Relaxed crystal structures

Sr2TaO3N (Immm), relaxed in r2SCAN:
{"group": "Immm", "cell": {"a": 4.004, "b": 4.054, "c": 12.662}, "sites": [["Sr", "4i", 0, 0, 0.3547], ["Ta", "2a", 0, 0, 0], ["O", "2b", 0, 0.5, 0.5], ["O", "4i", 0, 0, 0.1605], ["N", "2d", 0.5, 0, 0.5]]}

Sr2TaO3N (Imm2), relaxed in r2SCAN:
{"group": "Imm2", "cell": {"a": 3.994, "b": 12.607, "c": 4.115}, "sites": [["Sr", "4d", 0, 0.3546, 0], ["Ta", "2a", 0, 0, 0.0062], ["O", "2b", 0, 0.5, 0.4677], ["O", "4d", 0, 0.1604, 0.9594], ["N", "2a", 0, 0, 0.4679]]}

Sr16Ta7MoO24N7F (Pm), relaxed in r2SCAN:
{"group": "Pm", "cell": {"a": 8.226, "b": 8.012, "c": 12.573, "beta": 90.1}, "sites": [["Sr", "1a", 0, 0, 0], ["Sr", "1a", 0.0161, 0, 0.2922], ["Sr", "1a", 0.4985, 0, 0.289], ["Sr", "1a", 0.5143, 0, 0.0011], ["Sr", "1b", 0.0006, 0.5, 0.2922], ["Sr", "1b", 0.0148, 0.5, 0.9985], ["Sr", "1b", 0.4979, 0.5, 0.0015], ["Sr", "1b", 0.5166, 0.5, 0.2912], ["Sr", "2c", 0.2625, 0.2428, 0.7924], ["Sr", "2c", 0.2657, 0.2573, 0.4979], ["Sr", "2c", 0.7454, 0.2541, 0.7925], ["Sr", "2c", 0.7516, 0.2351, 0.4989], ["Ta", "1a", 0.0039, 0, 0.6471], ["Ta", "1a", 0.4983, 0, 0.6445], ["Ta", "1b", 0.9912, 0.5, 0.6433], ["Ta", "2c", 0.2497, 0.25, 0.1457], ["Ta", "2c", 0.751, 0.25, 0.1457], ["Mo", "1b", 0.5275, 0.5, 0.6434], ["O", "1a", 0.0487, 0, 0.806], ["O", "1a", 0.2662, 0, 0.1279], ["O", "1a", 0.4961, 0, 0.8075], ["O", "1a", 0.5413, 0, 0.4828], ["O", "1a", 0.7692, 0, 0.1632], ["O", "1a", 0.9927, 0, 0.4858], ["O", "1b", 0.0109, 0.5, 0.8023], ["O", "1b", 0.0569, 0.5, 0.4892], ["O", "1b", 0.2684, 0.5, 0.1633], ["O", "1b", 0.4812, 0.5, 0.4795], ["O", "1b", 0.5342, 0.5, 0.8117], ["O", "1b", 0.7671, 0.5, 0.1282], ["O", "2c", 0.0241, 0.2525, 0.6455], ["O", "2c", 0.2671, 0.2189, 0.3053], ["O", "2c", 0.2677, 0.2766, 0.9858], ["O", "2c", 0.5113, 0.2463, 0.6448], ["O", "2c", 0.7691, 0.2211, 0.9857], ["O", "2c", 0.7707, 0.2784, 0.3059], ["N", "1a", 0.2663, 0, 0.632], ["N", "1a", 0.7699, 0, 0.659], ["N", "1b", 0.7672, 0.5, 0.6317], ["N", "2c", 0.0178, 0.2518, 0.1454], ["N", "2c", 0.5183, 0.2486, 0.146], ["F", "1b", 0.2639, 0.5, 0.6628]]}

Sr15LaTa7TcO24N8 (P1), relaxed in r2SCAN:
{"group": "P1", "cell": {"a": 7.995, "b": 8.166, "c": 12.578, "alpha": 89.97, "beta": 90.03, "gamma": 90.18}, "sites": [["Tc", "1a", -0.0012, 0.9878, 0.0008], ["Ta", "1a", 0.4982, 0.4959, -0.0012], ["Ta", "1a", 0.4988, -0.0059, -0.0012], ["Ta", "1a", 0.0002, 0.4914, -0.0009], ["Ta", "1a", 0.2502, 0.2483, 0.4991], ["Ta", "1a", 0.75, 0.7477, 0.5013], ["Ta", "1a", 0.7495, 0.2486, 0.5014], ["Ta", "1a", 0.2504, 0.7474, 0.498], ["N", "1a", -0.0076, 0.2371, 0.0048], ["N", "1a", 0.4981, 0.733, 0.006], ["N", "1a", 0.5077, 0.2331, 0.9992], ["N", "1a", 0.0024, 0.7333, 1], ["N", "1a", 0.2511, 0.4814, 0.5083], ["N", "1a", 0.7505, 0.9819, 0.508], ["N", "1a", 0.7506, 0.4811, 0.4911], ["N", "1a", 0.2512, 0.981, 0.4903], ["O", "1a", 0.2512, 0.989, 0.9914], ["O", "1a", 0.7484, 0.4868, 0.9772], ["O", "1a", 0.748, 0.9845, 0.0112], ["O", "1a", 0.2499, 0.4818, 0.0266], ["O", "1a", 0.4847, 0.9905, 0.1619], ["O", "1a", 0.9532, 0.4814, 0.1611], ["O", "1a", 0.9839, 0.9899, 0.837], ["O", "1a", 0.4603, 0.4866, 0.8423], ["O", "1a", 0.517, 0.9742, 0.8392], ["O", "1a", 0.0323, 0.4806, 0.8403], ["O", "1a", 0.0102, 0.9858, 0.1645], ["O", "1a", 0.5441, 0.468, 0.1597], ["O", "1a", 0.4996, 0.2306, 0.4901], ["O", "1a", 0.9993, 0.7304, 0.4922], ["O", "1a", 0.9986, 0.231, 0.5069], ["O", "1a", 0.4994, 0.7304, 0.5082], ["O", "1a", 0.7321, 0.2458, 0.66], ["O", "1a", 0.2343, 0.7448, 0.6593], ["O", "1a", 0.2318, 0.2459, 0.3389], ["O", "1a", 0.7331, 0.7444, 0.3409], ["O", "1a", 0.7587, 0.2163, 0.3352], ["O", "1a", 0.2588, 0.7123, 0.338], ["O", "1a", 0.2589, 0.2132, 0.6595], ["O", "1a", 0.7592, 0.7126, 0.6612], ["Sr", "1a", 0.246, 0.7401, 0.8544], ["Sr", "1a", 0.7569, 0.226, 0.8549], ["Sr", "1a", 0.7526, 0.7365, 0.1456], ["Sr", "1a", 0.2462, 0.2244, 0.1438], ["Sr", "1a", 0.2447, 0.7558, 0.1434], ["La", "1a", 0.754, 0.243, 0.1415], ["Sr", "1a", 0.7552, 0.7529, 0.8568], ["Sr", "1a", 0.2427, 0.2399, 0.8559], ["Sr", "1a", 0.5076, 0.9882, 0.3542], ["Sr", "1a", 0.004, 0.4893, 0.3534], ["Sr", "1a", 0.0093, 0.9885, 0.6454], ["Sr", "1a", 0.5023, 0.4906, 0.6483], ["Sr", "1a", 0.4949, -0.0045, 0.645], ["Sr", "1a", 1.0004, 0.498, 0.6461], ["Sr", "1a", 0.9955, -0.0032, 0.3555], ["Sr", "1a", 0.4999, 0.4962, 0.3527]]}

Sr16UTa6TcO24N8 (P1), relaxed in r2SCAN:
{"group": "P1", "cell": {"a": 8.069, "b": 8.208, "c": 12.59, "alpha": 90, "beta": 89.97, "gamma": 90.21}, "sites": [["Tc", "1a", -0.0005, 0.9869, 0], ["Ta", "1a", 0.4995, 0.499, 0.0003], ["Ta", "1a", 0.4995, 0.9977, -0.0002], ["U", "1a", -0.0006, 0.487, 0], ["Ta", "1a", 0.251, 0.2499, 0.4991], ["Ta", "1a", 0.7503, 0.7491, 0.5028], ["Ta", "1a", 0.7497, 0.25, 0.5012], ["Ta", "1a", 0.2512, 0.7491, 0.4972], ["N", "1a", 0.9994, 0.2395, 0.0019], ["N", "1a", 0.4999, 0.7344, 0.0018], ["N", "1a", 0.4998, 0.2317, 0.9983], ["N", "1a", 0, 0.734, 0.9982], ["N", "1a", 0.2515, 0.481, 0.5111], ["N", "1a", 0.7521, 0.9806, 0.5144], ["N", "1a", 0.7499, 0.481, 0.4891], ["N", "1a", 0.2494, 0.9806, 0.4856], ["O", "1a", 0.2504, 0.985, 0.9899], ["O", "1a", 0.7384, 0.4846, 0.9576], ["O", "1a", 0.7486, 0.9853, 0.0101], ["O", "1a", 0.2604, 0.4837, 0.0426], ["O", "1a", 0.4812, 0.9855, 0.1621], ["O", "1a", 0.9439, 0.491, 0.166], ["O", "1a", 0.98, 0.9903, 0.8378], ["O", "1a", 0.4441, 0.4864, 0.8431], ["O", "1a", 0.5171, 0.979, 0.838], ["O", "1a", 0.0539, 0.4832, 0.8339], ["O", "1a", 0.0185, 0.9837, 0.1623], ["O", "1a", 0.5538, 0.4806, 0.1573], ["O", "1a", 0.4989, 0.2302, 0.4934], ["O", "1a", 0.9995, 0.7302, 0.4944], ["O", "1a", 0.9989, 0.2329, 0.5067], ["O", "1a", 0.4995, 0.7324, 0.5059], ["O", "1a", 0.7315, 0.2507, 0.6611], ["O", "1a", 0.2394, 0.7528, 0.6578], ["O", "1a", 0.2353, 0.2508, 0.3389], ["O", "1a", 0.735, 0.7527, 0.3424], ["O", "1a", 0.7537, 0.2057, 0.3422], ["O", "1a", 0.258, 0.7059, 0.3384], ["O", "1a", 0.2574, 0.2054, 0.6579], ["O", "1a", 0.7542, 0.706, 0.6618], ["Sr", "1a", 0.2545, 0.7417, 0.851], ["Sr", "1a", 0.748, 0.2178, 0.8539], ["Sr", "1a", 0.7457, 0.7424, 0.1491], ["Sr", "1a", 0.2518, 0.2173, 0.146], ["Sr", "1a", 0.2512, 0.759, 0.1455], ["Sr", "1a", 0.746, 0.2369, 0.1486], ["Sr", "1a", 0.7476, 0.7592, 0.8547], ["Sr", "1a", 0.2527, 0.2369, 0.8515], ["Sr", "1a", 0.5113, 0.9899, 0.3567], ["Sr", "1a", 0.0068, 0.4908, 0.3551], ["Sr", "1a", 0.0124, 0.9908, 0.6448], ["Sr", "1a", 0.504, 0.4914, 0.6488], ["Sr", "1a", 0.493, 0.9959, 0.643], ["Sr", "1a", 0.9982, 0.498, 0.6442], ["Sr", "1a", 0.9923, 0.9973, 0.3557], ["Sr", "1a", 0.5008, 0.4971, 0.3521]]}

Sr15Ta8MoO24N8 (P1), relaxed in r2SCAN:
{"group": "P1", "cell": {"a": 8.027, "b": 8.204, "c": 12.564, "alpha": 90, "beta": 90.99, "gamma": 90.02}, "sites": [["Mo", "1a", 0.1234, 0.2346, 0.1704], ["Ta", "1a", 0.0061, 0.9932, 0.9992], ["Ta", "1a", 0.5029, 0.4982, 0.0003], ["Ta", "1a", 0.5013, -0.0001, -0.0007], ["Ta", "1a", 0.0074, 0.4984, 0.9987], ["Ta", "1a", 0.2443, 0.2499, 0.4994], ["Ta", "1a", 0.7472, 0.7496, 0.5007], ["Ta", "1a", 0.7453, 0.2498, 0.4997], ["Ta", "1a", 0.2498, 0.75, 0.5001], ["N", "1a", 0.0125, 0.2344, 0.0165], ["N", "1a", 0.5109, 0.732, -0.0016], ["N", "1a", 0.5096, 0.2327, 0.9917], ["N", "1a", 1.0038, 0.735, 0.9985], ["N", "1a", 0.2428, 0.4834, 0.4979], ["N", "1a", 0.7431, 0.9825, 0.4996], ["N", "1a", 0.7468, 0.4828, 0.5008], ["N", "1a", 0.2468, 0.9839, 0.4996], ["O", "1a", 0.2589, 0.9742, 0.9897], ["O", "1a", 0.7638, 0.4808, 0.0067], ["O", "1a", 0.7619, 0.986, 0.0022], ["O", "1a", 0.2599, 0.4931, 0.9842], ["O", "1a", 0.5286, 0.9754, 0.1571], ["O", "1a", 0.0502, 0.4902, 0.1619], ["O", "1a", 1.006, 1.0036, 0.8417], ["O", "1a", 0.5294, 0.4899, 0.8378], ["O", "1a", 0.5155, 0.971, 0.8378], ["O", "1a", 1.0005, 0.4649, 0.8416], ["O", "1a", 0.042, 0.9792, 0.1634], ["O", "1a", 0.529, 0.4913, 0.1586], ["O", "1a", 0.4926, 0.2352, 0.484], ["O", "1a", 0.9996, 0.7355, 0.4866], ["O", "1a", 0.994, 0.2308, 0.5142], ["O", "1a", 0.4998, 0.7309, 0.5158], ["O", "1a", 0.7225, 0.2298, 0.6593], ["O", "1a", 0.2327, 0.7302, 0.6606], ["O", "1a", 0.2079, 0.233, 0.3376], ["O", "1a", 0.7342, 0.7289, 0.3399], ["O", "1a", 0.7577, 0.2297, 0.3398], ["O", "1a", 0.277, 0.7341, 0.3408], ["O", "1a", 0.2699, 0.2353, 0.6596], ["O", "1a", 0.7843, 0.7336, 0.6601], ["Sr", "1a", 0.262, 0.7435, 0.8545], ["Sr", "1a", 0.7509, 0.2459, 0.8546], ["Sr", "1a", 0.7433, 0.7417, 0.1438], ["Sr", "1a", 0.2585, 0.7423, 0.1458], ["Sr", "1a", 0.7207, 0.2419, 0.1465], ["Sr", "1a", 0.7437, 0.7416, 0.854], ["Sr", "1a", 0.249, 0.2418, 0.8592], ["Sr", "1a", 0.4917, 0.9919, 0.3502], ["Sr", "1a", -0.0054, 0.4926, 0.3558], ["Sr", "1a", -0.0013, 0.9864, 0.6461], ["Sr", "1a", 0.5001, 0.4834, 0.6455], ["Sr", "1a", 0.4997, 0.0028, 0.6446], ["Sr", "1a", 1.0013, 0.5009, 0.6455], ["Sr", "1a", 0.9913, 0.9956, 0.3586], ["Sr", "1a", 0.4945, 0.4987, 0.352]]}

Sr16PaRuTa6O24N8 (P1), relaxed in r2SCAN:
{"group": "P1", "cell": {"a": 8.066, "b": 8.284, "c": 12.556, "alpha": 90.01, "beta": 89.96, "gamma": 90.3}, "sites": [["Ru", "1a", -0.0009, 0.9875, 0], ["Ta", "1a", 0.4996, 0.5018, 0.0004], ["Ta", "1a", 0.4994, 0.9999, -0.0003], ["Pa", "1a", -0.0004, 0.4877, 0], ["Ta", "1a", 0.2515, 0.2514, 0.4992], ["Ta", "1a", 0.7506, 0.751, 0.5029], ["Ta", "1a", 0.7496, 0.2515, 0.5011], ["Ta", "1a", 0.2514, 0.7509, 0.497], ["N", "1a", 1.0001, 0.224, 0.0032], ["N", "1a", 0.4999, 0.7339, 0.0024], ["N", "1a", 0.5004, 0.2303, 0.9977], ["N", "1a", 0.0008, 0.75, 0.9968], ["N", "1a", 0.2535, 0.4798, 0.511], ["N", "1a", 0.7537, 0.9796, 0.5145], ["N", "1a", 0.7489, 0.4799, 0.4892], ["N", "1a", 0.2488, 0.9794, 0.4855], ["O", "1a", 0.2495, 0.9851, 0.9887], ["O", "1a", 0.7366, 0.484, 0.9554], ["O", "1a", 0.7497, 0.9849, 0.0112], ["O", "1a", 0.2624, 0.4822, 0.0448], ["O", "1a", 0.479, 0.9861, 0.1616], ["O", "1a", 0.9414, 0.4941, 0.1687], ["O", "1a", 0.9786, 0.9926, 0.8393], ["O", "1a", 0.4413, 0.4876, 0.8434], ["O", "1a", 0.5188, 0.9774, 0.8382], ["O", "1a", 0.0554, 0.4806, 0.8311], ["O", "1a", 0.019, 0.9825, 0.1608], ["O", "1a", 0.5563, 0.4799, 0.157], ["O", "1a", 0.4984, 0.2286, 0.4908], ["O", "1a", -0.0009, 0.7295, 0.4919], ["O", "1a", 0.9984, 0.2335, 0.5091], ["O", "1a", 0.4991, 0.7335, 0.5086], ["O", "1a", 0.7248, 0.2488, 0.6608], ["O", "1a", 0.2336, 0.753, 0.6576], ["O", "1a", 0.2288, 0.2485, 0.3392], ["O", "1a", 0.7288, 0.7529, 0.3427], ["O", "1a", 0.7556, 0.2037, 0.3424], ["O", "1a", 0.2606, 0.7058, 0.3383], ["O", "1a", 0.2592, 0.2032, 0.6576], ["O", "1a", 0.756, 0.7058, 0.6618], ["Sr", "1a", 0.255, 0.7419, 0.8507], ["Sr", "1a", 0.7488, 0.2177, 0.8539], ["Sr", "1a", 0.7461, 0.7428, 0.1494], ["Sr", "1a", 0.2517, 0.2165, 0.1459], ["Sr", "1a", 0.2507, 0.7604, 0.145], ["Sr", "1a", 0.7458, 0.2391, 0.1489], ["Sr", "1a", 0.748, 0.7609, 0.8551], ["Sr", "1a", 0.2529, 0.2389, 0.8512], ["Sr", "1a", 0.512, 0.9897, 0.3568], ["Sr", "1a", 0.0082, 0.4906, 0.3554], ["Sr", "1a", 0.0139, 0.9915, 0.6447], ["Sr", "1a", 0.5055, 0.4921, 0.6492], ["Sr", "1a", 0.4943, 0.9984, 0.6426], ["Sr", "1a", 0.9993, 0.5012, 0.6435], ["Sr", "1a", 0.9932, 1.0004, 0.3561], ["Sr", "1a", 0.502, 0.5007, 0.3519]]}

Sr15LaTa7TcO24N8 (P1), relaxed in r2SCANh:
{"group": "P1", "cell": {"a": 7.976, "b": 8.172, "c": 12.549, "alpha": 89.97, "beta": 90.03, "gamma": 90.18}, "sites": [["Tc", "1a", -0.0011, 0.9895, 0.0006], ["Ta", "1a", 0.4981, 0.4981, -0.0012], ["Ta", "1a", 0.4988, -0.0035, -0.0013], ["Ta", "1a", 0.0004, 0.4936, -0.0011], ["Ta", "1a", 0.2502, 0.2497, 0.4991], ["Ta", "1a", 0.7499, 0.749, 0.5014], ["Ta", "1a", 0.7495, 0.2499, 0.5011], ["Ta", "1a", 0.2504, 0.7487, 0.4979], ["N", "1a", -0.0087, 0.2363, 0.0055], ["N", "1a", 0.4991, 0.7322, 0.0061], ["N", "1a", 0.5091, 0.2322, 0.9992], ["N", "1a", 0.002, 0.7318, 0.0002], ["N", "1a", 0.2513, 0.4808, 0.5086], ["N", "1a", 0.7507, 0.9813, 0.5081], ["N", "1a", 0.7508, 0.4805, 0.4906], ["N", "1a", 0.2515, 0.9804, 0.4902], ["O", "1a", 0.2513, 0.9885, 0.9908], ["O", "1a", 0.7486, 0.4857, 0.9771], ["O", "1a", 0.748, 0.9836, 0.0117], ["O", "1a", 0.2499, 0.4805, 0.0261], ["O", "1a", 0.4831, 0.9897, 0.1615], ["O", "1a", 0.9537, 0.4813, 0.1608], ["O", "1a", 0.9837, 0.9901, 0.8372], ["O", "1a", 0.46, 0.4862, 0.8425], ["O", "1a", 0.517, 0.9732, 0.8394], ["O", "1a", 0.0322, 0.4798, 0.8405], ["O", "1a", 0.011, 0.9857, 0.1642], ["O", "1a", 0.5435, 0.4675, 0.1593], ["O", "1a", 0.4997, 0.2298, 0.4903], ["O", "1a", 0.9994, 0.7297, 0.4925], ["O", "1a", 0.9987, 0.2302, 0.5068], ["O", "1a", 0.4994, 0.7296, 0.508], ["O", "1a", 0.7324, 0.246, 0.6596], ["O", "1a", 0.2343, 0.745, 0.6591], ["O", "1a", 0.2319, 0.246, 0.3391], ["O", "1a", 0.7333, 0.7445, 0.341], ["O", "1a", 0.7586, 0.2155, 0.3353], ["O", "1a", 0.2582, 0.7116, 0.3382], ["O", "1a", 0.2584, 0.2126, 0.6594], ["O", "1a", 0.7586, 0.7119, 0.6611], ["Sr", "1a", 0.2465, 0.7413, 0.8541], ["Sr", "1a", 0.7577, 0.2269, 0.8547], ["Sr", "1a", 0.753, 0.7373, 0.1457], ["Sr", "1a", 0.2458, 0.2249, 0.144], ["Sr", "1a", 0.2448, 0.7571, 0.1436], ["La", "1a", 0.7548, 0.2438, 0.1411], ["Sr", "1a", 0.7551, 0.7539, 0.8569], ["Sr", "1a", 0.2424, 0.241, 0.8559], ["Sr", "1a", 0.508, 0.9892, 0.354], ["Sr", "1a", 0.0046, 0.4903, 0.3532], ["Sr", "1a", 0.0096, 0.9896, 0.6455], ["Sr", "1a", 0.5028, 0.4914, 0.6484], ["Sr", "1a", 0.4949, -0.0035, 0.645], ["Sr", "1a", 0.0002, 0.4987, 0.646], ["Sr", "1a", 0.9955, -0.0025, 0.3554], ["Sr", "1a", 0.4997, 0.497, 0.3525]]}

Sr16UTa6TcO24N8 (P2), relaxed in r2SCAN:
{"group": "P2", "cell": {"a": 8.082, "b": 8.175, "c": 12.612, "beta": 90.09}, "sites": [["Sr", "2e", 0.0067, 0, 0.3562], ["Sr", "2e", 0.008, 0.5004, 0.6466], ["Sr", "2e", 0.2625, 0.2545, 0.1467], ["Sr", "2e", 0.2626, 0.7338, 0.1466], ["Sr", "2e", 0.2635, 0.2348, 0.8522], ["Sr", "2e", 0.2638, 0.7534, 0.852], ["Sr", "2e", 0.492, 0.4991, 0.6436], ["Sr", "2e", 0.4926, 0.9999, 0.3548], ["U", "1a", 0, 0.994, 0], ["Ta", "1a", 0, 0.4941, 0], ["Ta", "1c", 0.5, 0.4941, 0], ["Ta", "2e", 0.2499, 0.2563, 0.4989], ["Ta", "2e", 0.2502, 0.7556, 0.5004], ["Tc", "1c", 0.5, 0.9941, 0], ["O", "1b", 0, 0.2378, 0.5], ["O", "1b", 0, 0.7394, 0.5], ["O", "1d", 0.5, 0.2402, 0.5], ["O", "1d", 0.5, 0.7375, 0.5], ["O", "2e", 0.0322, 0.4939, 0.1575], ["O", "2e", 0.0507, 0.9936, 0.8327], ["O", "2e", 0.2473, 0.4942, 0.983], ["O", "2e", 0.2509, 0.2132, 0.3398], ["O", "2e", 0.2509, 0.7605, 0.34], ["O", "2e", 0.252, 0.7108, 0.6591], ["O", "2e", 0.2525, 0.2635, 0.6591], ["O", "2e", 0.2582, 0.9943, 0.0303], ["O", "2e", 0.4668, 0.994, 0.8368], ["O", "2e", 0.4746, 0.494, 0.162], ["N", "1a", 0, 0.2426, 0], ["N", "1a", 0, 0.7454, 0], ["N", "1c", 0.5, 0.2474, 0], ["N", "1c", 0.5, 0.7407, 0], ["N", "2e", 0.2482, 0.4885, 0.4857], ["N", "2e", 0.2502, 0.9883, 0.5132]]}
